Relaxed structures: Amm2 BaTiO3(010) on P21/c SrNb2O6(010)

4 cells of BaTiO3(010) on 1 of SrNb2O6(010), with [100] along [100]; the film is strained by −2.9% and −3.5% in the plane and +2.1% along its normal. The learned potential PET-MAD placed the film on the substrate, for up to three pairs of terminations. DFT then relaxed up to 6 Å on each side of the interface, with the rest of the substrate held and the rest of the film rigid, and the same atoms of each slab alone.

The interface (28 Ba, 28 Nb, 168 O, 14 Sr and 28 Ti atoms), relaxed in r2SCAN+rVV10:
266
Lattice="7.6884 0 0 0.068 11.0025 0 0 0 53.76" pbc="T T F"
O 0.099 0.201 7.174
O 3.734 0.201 7.179
O 5.832 9.204 7.52
O 0.255 3.302 7.621
O 3.609 3.3 7.609
O 1.987 9.255 8.063
Nb 4.014 9.541 8.171
Nb 7.737 9.536 8.176
Nb 0.029 1.71 8.392
Nb 3.827 1.713 8.389
Sr 5.801 6.055 8.398
O 5.772 1.583 8.5
Sr 1.95 4.874 8.64
O 1.931 1.407 8.982
O 4.091 7.686 8.969
O 7.527 7.682 8.964
O 4.181 10.475 9.699
O 7.539 10.477 9.697
O 4.127 5.146 9.857
O 7.457 5.14 9.866
O 4.099 2.285 10.388
O 7.466 2.269 10.396
O 1.95 6.826 10.356
Nb 3.752 7.103 10.889
Nb 7.729 7.112 10.91
O 1.949 3.935 10.978
Sr 2.001 10.733 10.953
O 5.804 7.087 11.075
Sr 5.778 0.515 11.277
Nb 0.078 3.896 11.283
Nb 4.008 3.913 11.311
O 5.802 4.04 11.902
O 0.438 8.676 11.874
O 3.497 8.668 11.892
O 0.259 5.815 12.323
O 3.66 5.803 12.323
O 0.265 0.287 12.691
O 3.586 0.286 12.685
O 3.467 3.17 13.129
O 5.842 9.581 13.118
O 0.396 3.179 13.158
O 5.764 1.617 13.728
Sr 5.804 5.926 13.715
Nb 4.077 9.429 13.72
Nb 0.148 9.415 13.76
Nb 3.679 1.573 14.106
Nb 7.609 1.587 14.066
Sr 1.952 5.076 14.111
O 1.992 9.386 14.098
O 1.915 1.422 14.709
O 4.289 7.832 14.697
O 7.36 7.824 14.668
O 4.171 10.717 15.14
O 7.491 10.716 15.135
O 4.137 5.216 15.479
O 7.457 5.214 15.484
O 4.255 2.331 15.922
O 1.949 6.923 15.911
O 7.326 2.322 15.951
O 1.958 3.885 16.521
Nb 3.713 7.074 16.513
Sr 1.986 10.578 16.508
Nb 7.643 7.088 16.553
Sr 5.77 0.425 16.904
Nb 0.114 3.914 16.86
Nb 4.043 3.928 16.899
O 5.798 7.118 16.891
O 5.808 4.079 17.502
O 0.43 8.68 17.461
O 3.501 8.671 17.49
O 0.299 5.788 17.928
O 3.62 5.787 17.934
O 0.265 0.287 18.277
O 3.586 0.286 18.272
O 0.396 3.179 18.744
O 3.467 3.17 18.715
O 5.842 9.581 18.704
O 5.764 1.617 19.314
Sr 5.804 5.926 19.302
Nb 0.148 9.415 19.346
Nb 4.077 9.429 19.306
Nb 3.679 1.573 19.692
Nb 7.609 1.587 19.653
Sr 1.952 5.076 19.697
O 1.992 9.386 19.684
O 1.915 1.422 20.295
O 4.289 7.832 20.284
O 7.36 7.824 20.255
O 4.171 10.717 20.727
O 7.491 10.716 20.721
O 7.449 5.249 21.061
O 4.136 5.251 21.05
O 4.285 2.324 21.497
O 7.312 2.317 21.534
O 1.947 6.962 21.514
O 1.959 3.895 21.986
Nb 3.736 7.033 22.073
Nb 7.624 7.047 22.121
Sr 1.978 10.495 22.131
Nb 0.162 3.909 22.429
Sr 5.756 0.352 22.474
Nb 4.078 3.926 22.486
O 5.795 7.134 22.491
O 5.812 4.137 23.076
O 0.42 8.543 23.21
O 3.516 8.536 23.219
O 0.294 5.769 23.519
O 3.636 5.773 23.522
O 0.151 0.073 23.887
O 3.671 0.061 23.875
O 3.438 3.148 24.17
O 0.363 3.152 24.223
O 5.823 9.297 24.612
O 5.74 1.576 24.767
Sr 5.805 6.019 24.981
Nb 0.062 9.364 25.03
Nb 3.932 9.36 25.028
Nb 3.685 1.58 25.133
Nb 7.617 1.592 25.131
Sr 1.959 6.312 25.266
O 1.978 9.179 25.268
O 1.885 1.35 25.447
O 4.071 7.891 26.255
O 7.559 7.897 26.257
O 4.016 10.683 26.504
O 7.616 10.694 26.504
O 3.912 5.195 26.607
O 7.689 5.197 26.609
O 3.968 2.296 26.881
O 7.557 2.297 26.894
Ba 1.935 3.622 27.849
O 1.96 6.583 27.872
Ba 5.778 3.681 28.032
Ti 3.891 6.316 27.996
Ti 7.708 6.317 27.997
Ba 1.985 9.21 28.005
Ba 5.827 9.172 28.034
O 5.802 6.513 28.076
Ti 0.024 0.904 28.227
O 1.911 0.905 28.186
Ti 3.897 0.907 28.221
O 5.759 0.874 28.299
O 0.079 5.082 29.419
O 3.817 5.083 29.419
O 0.072 7.867 29.489
O 3.865 7.867 29.488
O 0.079 10.523 29.521
O 3.876 10.524 29.521
O 0.025 2.298 29.57
O 3.831 2.3 29.567
O 1.939 3.715 30.941
O 5.783 3.728 30.891
Ba 1.958 6.415 30.905
Ba 5.802 6.415 30.91
Ti 0.058 9.075 30.921
Ti 3.892 9.077 30.918
O 5.818 9.194 30.95
Ba 1.928 0.891 30.994
Ba 5.771 0.89 31.008
Ti 0.028 3.621 30.961
Ti 3.852 3.621 30.96
O 1.973 9.195 30.992
O 3.861 2.356 32.355
O 7.693 2.357 32.356
O 3.874 5.075 32.395
O 7.712 5.075 32.395
O 3.894 7.813 32.359
O 7.726 7.812 32.359
O 3.91 10.591 32.434
O 7.748 10.591 32.434
Ti 3.845 0.83 33.829
Ti 7.689 0.83 33.829
O 1.924 0.978 33.827
O 5.768 0.978 33.827
Ba 1.94 3.653 33.828
Ba 5.784 3.653 33.828
Ti 3.879 6.331 33.829
Ti 7.723 6.331 33.829
O 1.958 6.479 33.827
O 5.802 6.479 33.827
Ba 1.974 9.154 33.828
Ba 5.818 9.154 33.828
O 3.856 2.365 35.294
O 7.7 2.365 35.294
O 3.871 5.117 35.254
O 7.715 5.117 35.254
O 3.89 7.866 35.294
O 7.734 7.866 35.294
O 3.905 10.618 35.254
O 7.749 10.618 35.254
Ba 1.923 0.902 36.722
Ba 5.767 0.902 36.722
Ti 3.862 3.58 36.723
Ti 7.706 3.58 36.723
O 1.941 3.729 36.721
O 5.785 3.729 36.721
Ba 1.957 6.404 36.722
Ba 5.801 6.404 36.722
Ti 3.896 9.082 36.723
Ti 7.74 9.082 36.723
O 1.975 9.23 36.721
O 5.819 9.23 36.721
O 3.854 2.366 38.147
O 7.698 2.366 38.147
O 3.888 7.867 38.147
O 7.732 7.867 38.147
O 3.873 5.116 38.188
O 7.717 5.116 38.188
O 3.907 10.617 38.188
O 7.751 10.617 38.188
Ti 3.845 0.83 39.616
Ti 7.689 0.83 39.616
O 1.924 0.978 39.614
O 5.768 0.978 39.614
Ba 1.94 3.653 39.615
Ba 5.784 3.653 39.615
Ti 3.879 6.331 39.616
Ti 7.723 6.331 39.616
O 1.958 6.479 39.614
O 5.802 6.479 39.614
Ba 1.974 9.154 39.615
Ba 5.818 9.154 39.615
O 3.871 5.117 41.041
O 7.715 5.117 41.041
O 3.905 10.618 41.041
O 7.749 10.618 41.041
O 3.856 2.365 41.081
O 7.7 2.365 41.081
O 3.89 7.866 41.081
O 7.734 7.866 41.081
Ba 1.923 0.923 42.47
Ba 5.767 0.923 42.47
Ti 3.861 3.582 42.525
Ti 7.706 3.582 42.525
O 1.94 3.741 42.509
O 5.785 3.741 42.509
Ba 1.957 6.424 42.47
Ba 5.801 6.424 42.47
Ti 3.896 9.083 42.525
Ti 7.74 9.083 42.525
O 1.974 9.242 42.509
O 5.819 9.242 42.509
O 3.873 5.1 43.916
O 7.717 5.1 43.916
O 3.907 10.601 43.916
O 7.751 10.601 43.916
O 3.854 2.406 43.965
O 7.699 2.406 43.965
O 3.888 7.908 43.965
O 7.733 7.908 43.965
Ti 3.844 0.733 45.32
Ti 7.688 0.733 45.32
Ti 3.878 6.234 45.32
Ti 7.723 6.234 45.32
O 1.921 1.116 45.448
O 5.765 1.116 45.448
O 1.954 6.617 45.448
O 5.799 6.617 45.448
Ba 1.946 3.687 45.55
Ba 5.79 3.687 45.55
Ba 1.98 9.188 45.55
Ba 5.824 9.188 45.55
O 3.873 5.047 46.605
O 7.717 5.047 46.605
O 3.907 10.548 46.605
O 7.751 10.548 46.605

The strained slab of Amm2 BaTiO3(010) alone (28 Ba, 84 O and 28 Ti atoms), relaxed in r2SCAN+rVV10:
140
Lattice="7.6884 0 0 0.068 11.0025 0 0 0 33.6" pbc="T T F"
O 3.872 5.029 6.929
O 7.718 5.029 6.929
O 3.906 10.531 6.929
O 7.752 10.53 6.929
Ba 1.944 3.683 7.997
Ba 5.789 3.683 7.99
Ba 1.979 9.185 7.996
Ba 5.823 9.185 7.991
O 1.922 1.108 8.079
O 5.766 1.108 8.076
O 1.956 6.609 8.079
O 5.8 6.609 8.076
Ti 3.841 0.729 8.197
Ti 7.685 0.729 8.197
Ti 3.875 6.23 8.197
Ti 7.719 6.23 8.197
O 3.856 2.403 9.553
O 7.698 2.403 9.553
O 3.872 5.102 9.614
O 7.715 5.102 9.614
O 3.89 7.904 9.553
O 7.732 7.904 9.553
O 3.906 10.603 9.614
O 7.749 10.603 9.614
Ba 1.922 0.923 11.04
Ba 5.766 0.923 11.04
Ti 3.859 3.582 11.003
Ti 7.702 3.582 11.003
O 1.94 3.734 11.009
O 5.784 3.735 11.012
Ba 1.956 6.424 11.04
Ba 5.8 6.424 11.04
Ti 3.893 9.083 11.003
Ti 7.736 9.083 11.003
O 1.974 9.235 11.009
O 5.818 9.236 11.012
O 3.853 2.34 12.418
O 7.698 2.34 12.418
O 3.887 7.841 12.418
O 7.732 7.841 12.418
O 3.871 5.097 12.503
O 7.715 5.097 12.503
O 3.904 10.598 12.503
O 7.749 10.598 12.503
Ti 3.843 0.837 13.907
Ti 7.687 0.837 13.907
O 1.922 0.985 13.905
O 5.766 0.985 13.905
Ba 1.939 3.66 13.906
Ba 5.783 3.66 13.906
Ti 3.877 6.338 13.907
Ti 7.721 6.338 13.907
O 1.956 6.486 13.905
O 5.8 6.486 13.905
Ba 1.973 9.161 13.906
Ba 5.817 9.161 13.906
O 3.87 5.123 15.332
O 7.714 5.123 15.332
O 3.904 10.625 15.332
O 7.748 10.625 15.332
O 3.854 2.372 15.372
O 7.699 2.372 15.372
O 3.888 7.873 15.372
O 7.732 7.873 15.372
Ba 1.922 0.91 16.799
Ba 5.766 0.91 16.799
Ti 3.86 3.587 16.801
Ti 7.704 3.587 16.801
O 1.939 3.736 16.798
O 5.783 3.736 16.798
Ba 1.956 6.411 16.799
Ba 5.8 6.411 16.799
Ti 3.894 9.089 16.801
Ti 7.738 9.089 16.801
O 1.973 9.237 16.798
O 5.817 9.237 16.798
O 3.853 2.373 18.225
O 7.697 2.373 18.225
O 3.887 7.874 18.225
O 7.731 7.874 18.225
O 3.871 5.123 18.266
O 7.715 5.123 18.266
O 3.905 10.624 18.266
O 7.75 10.624 18.266
Ti 3.843 0.837 19.694
Ti 7.687 0.837 19.694
O 1.922 0.985 19.692
O 5.766 0.985 19.692
Ba 1.939 3.66 19.693
Ba 5.783 3.66 19.693
Ti 3.877 6.338 19.694
Ti 7.721 6.338 19.694
O 1.956 6.486 19.692
O 5.8 6.486 19.692
Ba 1.973 9.161 19.693
Ba 5.817 9.161 19.693
O 3.87 5.123 21.119
O 7.714 5.123 21.119
O 3.904 10.625 21.119
O 7.748 10.625 21.119
O 3.854 2.372 21.159
O 7.699 2.372 21.159
O 3.888 7.873 21.159
O 7.732 7.873 21.159
Ba 1.922 0.93 22.548
Ba 5.766 0.93 22.548
Ba 1.956 6.431 22.548
Ba 5.8 6.431 22.548
Ti 3.86 3.589 22.602
Ti 7.704 3.589 22.602
O 1.939 3.748 22.587
O 5.783 3.748 22.587
Ti 3.894 9.09 22.602
Ti 7.738 9.09 22.602
O 1.973 9.249 22.587
O 5.817 9.249 22.587
O 3.853 2.413 24.043
O 7.697 2.413 24.043
O 3.871 5.107 23.994
O 7.716 5.107 23.994
O 3.887 7.915 24.043
O 7.731 7.915 24.043
O 3.905 10.608 23.994
O 7.75 10.608 23.994
Ti 3.843 0.74 25.398
Ti 7.687 0.74 25.398
Ti 3.877 6.241 25.398
Ti 7.721 6.241 25.398
O 1.919 1.123 25.525
O 5.763 1.123 25.525
O 1.953 6.624 25.525
O 5.797 6.624 25.525
Ba 1.944 3.694 25.628
Ba 5.789 3.694 25.628
Ba 1.978 9.195 25.628
Ba 5.823 9.195 25.628
O 3.871 5.054 26.683
O 7.715 5.054 26.683
O 3.905 10.555 26.683
O 7.749 10.555 26.683
